Relaxed structures from a DFT study of F on O's site in amorphous InGaZnO4

They can include metastable forms and reference structures, such as a clean host or a free molecule. Learned potentials proposed many of the starting structures, and made any amorphous part.

A periodic cell (FGa24In24O95Zn24, charge +1), relaxed in r2SCAN:
168
Lattice="12.9211 0 0 0 12.9211 0 0 0 12.9211" pbc="T T T"
Zn 11.962 5.204 0.048
O 3.669 12.291 0.087
Ga 8.9 6.831 0.156
O 8.35 3.68 0.298
O 9.099 11.473 0.26
In 3.71 4.704 0.479
O 2.866 6.76 0.456
Ga 10.011 0.082 0.627
O 5.957 7.871 0.62
Ga 4.122 8.177 0.783
O 1.274 11.179 0.867
O 11.455 9.699 0.986
O 5.816 4.867 1.122
O 6.457 1.487 1.174
In 7.49 9.755 1.286
O 3.485 2.493 1.353
O 9.635 1.643 1.5
O 0.528 2.628 1.495
O 12.918 5.886 1.532
In 12.112 7.818 1.482
Ga 12.517 11.064 1.503
Ga 7.946 2.452 1.645
O 11.523 12.644 1.61
O 3.71 9.694 1.675
O 8.152 6.54 1.86
In 11.459 2.732 2.046
Ga 6.235 6.48 1.995
In 2.958 11.564 2.027
Zn 1.695 6.522 2.304
Zn 4.919 1.509 2.398
Ga 2.015 3.2 2.35
O 2.854 4.875 2.412
O 4.515 7.262 2.586
O 0.946 8.418 2.587
O 6.143 10.011 2.839
O 10.788 4.457 2.896
O 8.823 9.909 2.992
Zn 9.399 5.722 3.101
O 3.746 0.136 3.152
O 10.796 7.32 3.215
O 8.124 2.923 3.378
O 12.547 10.919 3.369
Zn 12.214 5.457 3.698
In 4.216 9.154 3.658
O 4.99 2.829 3.781
In 11.378 12.619 3.834
Zn 3.978 5.931 3.94
O 6.212 5.901 3.925
Ga 9.841 8.686 3.946
Ga 0.887 9.693 3.914
O 11.57 1.793 3.954
O 2.534 10.609 3.995
O 9.187 0.168 4.09
O 1.892 2.742 4.112
O 1.028 6.041 4.189
Ga 7.23 9.721 4.271
Zn 9.607 2.118 4.377
In 6.657 3.881 4.388
O 8.169 8.183 4.739
Ga 3.552 3.002 4.905
O 8.646 5.334 4.962
In 2.911 12.715 5.024
O 0.879 0.197 5.136
O 3.345 7.638 5.093
Ga 7.378 6.661 5.212
Ga 7.815 12.781 5.215
O 5.493 9.427 5.32
In 0.21 2.436 5.366
Ga 1.568 7.223 5.417
O 6.062 0.177 5.478
O 12.008 4.339 5.512
O 3.849 4.734 5.454
O 10.6 9.452 5.471
O 0.6 8.801 5.559
O 7.719 10.907 5.625
O 11.268 12.317 5.883
O 3.562 1.588 6.096
O 9.524 2.714 6.204
O 6.396 3.459 6.364
In 10.093 4.715 6.438
In 9.717 11.11 6.361
Zn 4.671 8.008 6.581
In 5.573 11.171 6.641
O 3.515 11.613 6.673
Ga 12.883 12.616 6.684
O 6.475 6.889 6.808
In 11.887 8.506 6.863
In 5.675 1.611 7.011
O 1.555 3.581 7
O 10.624 6.846 6.992
O 8.608 12.865 6.979
Zn 0.051 4.923 7.096
O 1.226 6.491 7.145
O 12.885 1.451 7.247
In 3.005 5.102 7.283
Zn 6.667 5.008 7.441
Ga 9.06 1.644 7.57
O 0.375 11.113 7.635
Zn 2.365 1.976 7.782
Zn 2.247 10.794 7.788
O 8.629 5.192 8.038
O 3.859 6.877 7.988
O 5.397 9.574 8.029
F 10.648 10.265 8.083
O 5.778 12.601 8.225
O 11.539 4.28 8.284
Ga 9.387 6.871 8.384
Zn 6.66 8.161 8.396
O 7.509 1.994 8.562
O 4.365 2.053 8.558
Zn 12.034 2.373 8.686
Zn 1.723 7.68 8.714
O 8.494 8.451 8.739
O 10.29 1.516 8.902
O 12.695 8.452 8.891
O 2.68 9.326 8.914
O 2.133 0.507 9.048
O 6.008 4.876 9.208
Zn 7.329 0.127 9.292
O 3.133 4.395 9.283
In 4.158 0.145 9.536
Zn 7.847 3.771 9.593
Ga 4.366 9.516 9.619
Zn 9.33 9.894 9.644
In 12.522 10.509 9.559
Ga 10.958 4.827 9.945
In 4.417 6.245 9.928
O 10.307 6.561 9.928
O 8.924 11.829 9.931
O 11.966 12.553 9.978
In 4.841 3.33 10.131
Ga 10.271 0.238 10.187
O 0.281 2.53 10.239
O 5.531 8.079 10.188
Ga 0.779 0.347 10.327
O 2.197 6.605 10.385
In 1.406 4.412 10.45
O 4.181 11.159 10.484
O 1.201 11.341 10.527
O 9.592 3.784 10.565
O 10.891 9.623 10.776
In 11.779 7.619 10.89
O 12.465 5.35 10.965
O 6.585 12.888 11.138
O 4.375 1.541 11.238
O 6.724 3.169 11.231
O 4.789 5.006 11.613
Zn 7.919 11.613 11.681
Zn 6.729 8.124 11.766
O 9.901 1.012 11.853
O 7.639 6.206 11.871
Ga 1.993 7.563 11.943
O 3.303 8.914 11.957
In 2.393 10.795 12.028
O 1.039 0.755 12.109
Zn 5.256 11.63 12.109
Zn 6.229 1.532 12.186
Ga 9.692 2.905 12.17
O 2.14 3.642 12.232
O 0.312 8.138 12.238
Zn 0.233 2.529 12.38
Ga 6.751 4.672 12.398
O 6.596 10.315 12.352
In 2.881 1.426 12.641
Zn 10.14 9.859 12.584
O 8.597 8.65 12.732
O 11.373 3.337 12.856
O 10.731 6.795 12.855

A periodic cell (FGa24In24O95Zn24, charge +1), relaxed in HSE06:
168
Lattice="12.9211 0 0 0 12.9211 0 0 0 12.9211" pbc="T T T"
Zn 11.953 5.222 0.041
O 3.664 12.277 0.084
Ga 8.889 6.842 0.164
O 8.342 3.659 0.287
O 9.116 11.487 0.254
In 3.699 4.715 0.468
O 2.867 6.764 0.456
Ga 10.022 0.092 0.621
O 5.939 7.868 0.627
Ga 4.112 8.179 0.8
O 1.282 11.191 0.878
O 11.482 9.696 0.971
O 5.796 4.876 1.1
O 6.462 1.49 1.179
In 7.484 9.758 1.294
O 3.472 2.471 1.351
O 9.645 1.644 1.506
O 0.52 2.636 1.501
O 12.897 5.901 1.534
In 12.095 7.82 1.498
Ga 12.527 11.061 1.51
Ga 7.954 2.445 1.647
O 11.521 12.633 1.605
O 3.707 9.684 1.707
O 8.14 6.519 1.856
In 11.462 2.743 2.046
Ga 6.227 6.472 1.993
In 2.964 11.55 2.033
Ga 2.017 3.19 2.345
Zn 1.676 6.519 2.297
Zn 4.914 1.506 2.402
O 2.845 4.867 2.392
O 4.524 7.26 2.603
O 0.919 8.422 2.595
O 6.146 10.008 2.837
O 10.792 4.453 2.9
O 8.818 9.911 2.992
Zn 9.397 5.716 3.107
O 3.755 0.109 3.156
O 10.777 7.329 3.207
O 8.117 2.935 3.375
O 12.547 10.934 3.371
Zn 12.215 5.456 3.707
In 4.215 9.152 3.672
O 4.974 2.83 3.784
In 11.348 12.624 3.803
O 11.575 1.787 3.942
Zn 3.974 5.921 3.942
O 6.221 5.87 3.923
Ga 9.819 8.681 3.947
Ga 0.878 9.698 3.915
O 2.526 10.6 3.994
O 9.183 0.181 4.09
O 1.887 2.752 4.111
O 1.031 6.052 4.19
Ga 7.222 9.728 4.27
Zn 9.609 2.131 4.38
In 6.642 3.86 4.388
O 8.141 8.175 4.708
Ga 3.541 3.004 4.912
O 8.664 5.344 4.977
In 2.923 12.72 5.022
O 3.345 7.645 5.097
O 0.913 0.217 5.155
Ga 7.379 6.649 5.202
Ga 7.829 12.775 5.227
O 5.49 9.45 5.315
In 0.208 2.429 5.356
Ga 1.57 7.228 5.418
O 6.085 0.178 5.509
O 12.002 4.329 5.512
O 3.831 4.731 5.464
O 10.576 9.418 5.486
O 0.587 8.795 5.558
O 7.735 10.906 5.618
O 11.291 12.267 5.831
O 3.58 1.59 6.096
O 9.521 2.716 6.212
In 9.733 11.101 6.34
O 6.393 3.456 6.359
In 10.094 4.708 6.447
Zn 4.678 8.002 6.578
In 5.571 11.18 6.642
O 3.523 11.607 6.649
Ga 12.877 12.625 6.662
O 6.484 6.888 6.798
In 11.882 8.485 6.855
In 5.683 1.615 7.019
O 1.563 3.571 7
O 10.633 6.833 7.004
O 8.649 12.854 6.967
Zn 0.056 4.907 7.087
O 1.232 6.486 7.14
O 12.825 1.456 7.214
In 2.994 5.102 7.287
Zn 6.671 5.007 7.444
Ga 9.076 1.631 7.571
O 0.38 11.151 7.647
Zn 2.399 1.985 7.789
Zn 2.242 10.787 7.753
O 8.635 5.19 8.044
O 3.871 6.855 7.984
O 5.419 9.578 8.017
F 10.636 10.29 8.078
O 5.769 12.601 8.232
O 11.544 4.281 8.287
Ga 9.397 6.862 8.392
Zn 6.673 8.161 8.392
O 7.522 1.979 8.553
O 4.386 2.053 8.567
Zn 12.038 2.372 8.687
Zn 1.716 7.682 8.72
O 8.503 8.435 8.757
O 10.29 1.51 8.913
O 12.688 8.475 8.871
O 2.698 9.322 8.874
O 2.145 0.523 9.064
O 5.996 4.872 9.204
Zn 7.32 0.124 9.303
O 3.115 4.387 9.281
In 4.162 0.155 9.544
Zn 7.854 3.757 9.596
Ga 4.373 9.526 9.587
Zn 9.342 9.899 9.637
In 12.526 10.517 9.551
Ga 10.975 4.826 9.946
In 4.417 6.245 9.919
O 10.335 6.56 9.924
O 8.922 11.835 9.947
O 11.97 12.551 9.994
In 4.833 3.341 10.132
Ga 10.276 0.235 10.194
O 0.285 2.538 10.241
O 5.513 8.085 10.184
Ga 0.785 0.34 10.329
O 2.213 6.613 10.386
In 1.412 4.406 10.463
O 4.18 11.159 10.463
O 1.195 11.334 10.537
O 9.605 3.791 10.57
O 10.898 9.625 10.774
In 11.771 7.63 10.896
O 12.478 5.344 10.964
O 4.369 1.55 11.236
O 6.71 3.183 11.227
O 6.577 12.893 11.15
O 4.769 5.01 11.6
Zn 7.916 11.631 11.7
Zn 6.707 8.129 11.778
O 9.912 1.02 11.856
O 7.631 6.214 11.882
Ga 1.997 7.567 11.942
O 3.279 8.934 11.993
In 2.38 10.804 12.037
O 1.059 0.762 12.101
Zn 5.25 11.615 12.091
Zn 6.228 1.546 12.188
Ga 9.702 2.912 12.17
O 2.144 3.647 12.238
O 0.311 8.117 12.218
Zn 0.238 2.528 12.384
Ga 6.747 4.677 12.395
O 6.603 10.319 12.368
In 2.89 1.416 12.64
Zn 10.143 9.86 12.595
O 8.592 8.659 12.759
O 11.373 3.345 12.864
O 10.717 6.807 12.853

A periodic cell (FGa24In24O95Zn24, charge -1), relaxed in r2SCAN:
168
Lattice="12.9211 0 0 0 12.9211 0 0 0 12.9211" pbc="T T T"
Zn 11.943 5.228 0.008
Ga 8.864 6.888 0.148
O 8.604 8.747 0.061
O 3.588 12.341 0.097
O 9.088 11.526 0.151
O 8.358 3.701 0.292
Ga 10.014 0.134 0.498
In 3.723 4.714 0.478
O 2.823 6.752 0.453
O 5.793 7.654 0.467
Ga 4.074 8.198 0.794
O 11.492 9.725 0.787
O 1.262 11.175 0.862
O 5.822 4.808 1.121
O 6.425 1.493 1.157
O 3.468 2.498 1.373
In 12.096 7.85 1.398
O 9.577 1.613 1.479
O 0.515 2.6 1.544
O 12.899 5.902 1.503
In 7.905 10.192 1.505
Ga 12.489 11.067 1.467
Ga 7.913 2.467 1.615
O 11.434 12.594 1.555
O 3.912 9.767 1.722
O 8.136 6.488 1.823
Ga 6.225 6.475 1.927
In 2.936 11.548 2.032
In 11.417 2.637 2.065
Zn 1.695 6.536 2.261
Zn 4.9 1.497 2.411
Ga 2.01 3.209 2.37
O 2.855 4.877 2.409
O 0.971 8.432 2.485
O 4.495 7.292 2.598
O 10.823 4.442 2.85
O 6.449 10.113 2.932
Zn 9.46 5.76 3.031
O 10.794 7.406 3.129
O 9.435 10.347 3.096
O 3.747 0.104 3.172
O 8.11 2.98 3.33
O 12.461 10.825 3.317
Zn 12.294 5.393 3.599
In 4.2 9.135 3.697
In 10.762 12.148 3.678
O 4.95 2.813 3.802
O 6.217 5.884 3.846
O 11.404 1.533 3.861
Ga 0.852 9.659 3.86
O 8.862 0.173 3.988
Zn 4.018 5.931 3.951
Ga 9.986 8.805 3.992
O 2.512 10.563 3.97
O 1.859 2.741 4.131
O 1.051 6.06 4.153
Zn 9.513 2.008 4.314
In 6.632 3.879 4.365
O 8.201 8.221 4.446
Ga 7.16 9.729 4.532
Ga 3.514 2.993 4.939
O 8.711 5.374 4.875
O 0.902 0.097 5.051
In 0.073 2.196 5.148
Ga 7.44 6.69 5.071
O 3.413 7.616 5.13
In 2.931 12.653 5.058
O 5.455 9.465 5.35
O 12.094 4.184 5.397
Ga 1.635 7.201 5.407
Ga 7.82 12.657 5.381
O 3.801 4.733 5.463
O 0.621 8.747 5.484
O 6.033 0.075 5.561
O 10.615 9.368 5.628
O 11.072 12.164 5.754
O 7.791 10.827 5.852
O 3.572 1.561 6.103
O 9.491 2.706 6.103
O 6.364 3.465 6.344
In 10.166 4.651 6.294
Ga 12.729 12.512 6.459
O 6.499 6.855 6.62
Zn 4.808 7.954 6.652
In 5.502 11.182 6.748
O 3.453 11.582 6.74
In 11.966 8.366 6.828
O 10.738 6.672 6.867
In 9.806 10.96 6.913
In 5.684 1.604 7.016
Zn 0.136 4.81 6.966
O 8.591 0.032 7.055
O 12.808 1.354 7.08
O 1.236 6.477 7.119
O 1.645 3.558 7.179
In 3.049 5.11 7.34
Zn 6.688 5.064 7.383
Ga 9.036 1.745 7.551
O 0.28 11.144 7.581
Zn 2.425 1.898 7.787
O 8.671 5.079 7.938
O 3.858 6.911 8.033
O 5.413 9.544 8.078
Zn 2.161 11.167 8.126
O 11.606 4.243 8.195
Ga 9.424 6.764 8.205
O 5.792 12.614 8.283
O 8.593 8.347 8.358
Zn 12.121 2.354 8.539
O 4.386 2.05 8.588
O 7.487 2.072 8.561
Zn 1.771 7.738 8.68
O 10.309 1.676 8.849
Zn 6.809 8.435 8.81
O 12.685 8.471 8.845
O 2.637 9.431 8.921
O 2.22 0.353 9.017
Zn 7.406 0.161 9.238
O 6.049 4.948 9.179
Zn 9.415 9.973 9.264
O 3.211 4.447 9.35
In 12.369 10.579 9.456
Zn 7.88 3.846 9.561
Ga 4.309 9.546 9.625
In 4.304 0.185 9.688
Ga 11.003 4.799 9.838
O 10.36 6.53 9.77
O 11.95 12.65 9.94
In 4.463 6.303 9.979
O 8.934 12.058 9.957
Ga 10.273 0.392 10.127
O 0.378 2.449 10.111
In 4.913 3.376 10.107
Ga 0.772 0.412 10.269
O 5.452 8.17 10.317
In 1.431 4.388 10.408
O 2.207 6.647 10.368
F 7.695 9.738 10.384
O 1.116 11.335 10.438
O 9.617 3.846 10.548
O 10.816 9.602 10.636
O 4.156 11.159 10.57
In 11.748 7.62 10.795
O 12.481 5.286 10.915
O 6.439 12.876 11.095
O 6.763 3.195 11.22
O 4.354 1.651 11.286
Zn 7.816 11.522 11.54
O 4.809 5.007 11.62
O 9.96 1.13 11.816
O 7.687 6.222 11.835
Ga 1.957 7.564 11.937
Zn 6.722 8.537 11.96
In 2.313 10.862 11.971
O 1.025 0.764 12.078
O 3.184 8.972 12.062
Zn 6.241 1.547 12.161
Ga 9.705 2.993 12.156
O 2.079 3.653 12.248
O 0.252 8.072 12.19
Zn 5.213 11.641 12.266
Zn 0.239 2.545 12.418
Ga 6.772 4.725 12.385
Zn 10.121 9.863 12.423
In 2.849 1.459 12.659
O 6.577 10.467 12.732
O 10.702 6.814 12.778
O 11.395 3.344 12.874

A periodic cell (FGa24In24O95Zn24, charge -1), relaxed in HSE06:
168
Lattice="12.9211 0 0 0 12.9211 0 0 0 12.9211" pbc="T T T"
O 8.606 8.761 0.081
O 9.106 11.537 0.142
O 3.594 12.325 0.102
Ga 8.857 6.902 0.15
O 8.349 3.671 0.278
Ga 10.034 0.14 0.495
In 3.713 4.721 0.467
O 2.827 6.753 0.46
O 5.779 7.658 0.488
Ga 4.066 8.198 0.829
O 11.539 9.723 0.76
O 1.277 11.195 0.879
O 5.803 4.814 1.098
O 6.423 1.497 1.156
O 3.455 2.47 1.371
In 12.086 7.852 1.403
O 9.585 1.614 1.475
O 12.878 5.913 1.504
In 7.931 10.234 1.499
Ga 12.503 11.068 1.474
Ga 7.917 2.456 1.616
O 0.501 2.61 1.581
O 11.435 12.582 1.557
O 8.129 6.471 1.812
O 3.925 9.75 1.782
Ga 6.222 6.462 1.924
In 2.951 11.524 2.043
In 11.405 2.655 2.073
Zn 1.676 6.524 2.252
Zn 4.894 1.486 2.419
Ga 2.02 3.192 2.376
O 2.85 4.862 2.39
O 0.95 8.427 2.494
O 4.495 7.284 2.627
O 10.821 4.445 2.853
O 6.508 10.257 2.919
Zn 9.466 5.775 3.031
O 10.778 7.427 3.114
O 9.48 10.356 3.069
O 3.742 0.08 3.179
O 8.091 2.97 3.332
O 12.46 10.829 3.317
Zn 12.298 5.385 3.604
In 4.116 9.103 3.747
In 10.755 12.137 3.665
O 4.924 2.814 3.803
O 6.229 5.85 3.832
O 11.403 1.543 3.851
Ga 0.824 9.648 3.867
O 8.873 0.17 3.993
Zn 4.008 5.908 3.954
Ga 9.964 8.813 3.983
O 2.479 10.547 3.977
O 1.855 2.741 4.138
O 1.059 6.055 4.151
Zn 9.511 2.007 4.323
In 6.609 3.856 4.359
O 8.162 8.236 4.396
Ga 7.13 9.747 4.507
O 8.741 5.407 4.881
Ga 3.502 2.992 4.959
Ga 7.443 6.69 5.042
O 0.913 0.107 5.06
In 0.061 2.195 5.129
In 2.926 12.664 5.056
O 3.388 7.605 5.153
O 5.435 9.473 5.318
O 12.088 4.184 5.399
Ga 1.611 7.189 5.418
Ga 7.827 12.646 5.376
O 3.792 4.728 5.48
O 0.584 8.723 5.485
O 6.053 0.086 5.581
O 10.577 9.336 5.634
O 11.082 12.12 5.728
O 7.773 10.822 5.846
O 3.583 1.557 6.109
O 9.488 2.717 6.109
O 6.363 3.459 6.332
In 10.165 4.655 6.297
Ga 12.717 12.518 6.444
O 6.499 6.842 6.582
Zn 4.824 7.943 6.655
In 5.51 11.187 6.736
O 3.471 11.576 6.704
In 11.934 8.364 6.832
O 10.741 6.662 6.89
In 9.808 10.954 6.902
O 8.618 0.027 7.034
O 12.742 1.362 7.034
In 5.695 1.608 7.021
Zn 0.14 4.786 6.969
O 1.241 6.462 7.126
O 1.661 3.551 7.176
In 3.039 5.115 7.35
Zn 6.689 5.065 7.378
Ga 9.049 1.734 7.543
O 0.286 11.177 7.588
Zn 2.459 1.906 7.805
O 8.672 5.074 7.948
O 3.866 6.899 8.035
O 5.423 9.546 8.06
Zn 2.172 11.168 8.083
O 11.607 4.239 8.199
Ga 9.429 6.747 8.224
O 5.786 12.608 8.283
O 8.592 8.319 8.391
O 7.496 2.062 8.543
Zn 12.116 2.345 8.526
O 4.41 2.051 8.595
Zn 1.772 7.742 8.688
Zn 6.813 8.459 8.845
O 12.678 8.492 8.83
O 10.302 1.678 8.857
O 2.642 9.443 8.9
O 2.24 0.343 9.02
Zn 7.402 0.161 9.236
O 6.025 4.95 9.168
Zn 9.431 9.955 9.262
O 3.188 4.439 9.354
In 12.386 10.595 9.452
Zn 7.888 3.832 9.558
Ga 4.311 9.56 9.598
In 4.312 0.188 9.687
Ga 11.02 4.791 9.842
O 10.393 6.523 9.774
O 11.961 12.657 9.929
In 4.457 6.309 9.978
O 8.936 12.078 9.958
Ga 10.284 0.392 10.127
O 0.411 2.427 10.066
In 4.904 3.39 10.105
Ga 0.782 0.421 10.267
O 5.429 8.186 10.318
In 1.431 4.346 10.415
O 2.239 6.672 10.372
F 7.701 9.749 10.383
O 1.101 11.343 10.474
O 9.63 3.848 10.557
O 10.838 9.613 10.634
O 4.154 11.161 10.556
In 11.748 7.641 10.786
O 12.503 5.253 10.909
O 6.439 12.886 11.099
O 6.747 3.21 11.207
O 4.348 1.653 11.276
Zn 7.825 11.537 11.538
O 4.787 5.009 11.609
O 9.99 1.133 11.819
O 7.682 6.224 11.847
Ga 1.968 7.569 11.942
Zn 6.701 8.564 11.993
In 2.309 10.874 11.984
O 1.044 0.786 12.073
O 3.16 8.994 12.122
Zn 6.239 1.563 12.156
Ga 9.721 2.992 12.16
O 0.251 8.024 12.175
Zn 5.217 11.637 12.243
O 2.077 3.647 12.259
Ga 6.772 4.726 12.381
Zn 10.136 9.859 12.433
Zn 0.262 2.546 12.481
In 2.87 1.436 12.658
O 6.59 10.48 12.729
O 10.692 6.828 12.772
O 11.403 3.351 12.885
Zn 11.941 5.249 12.912
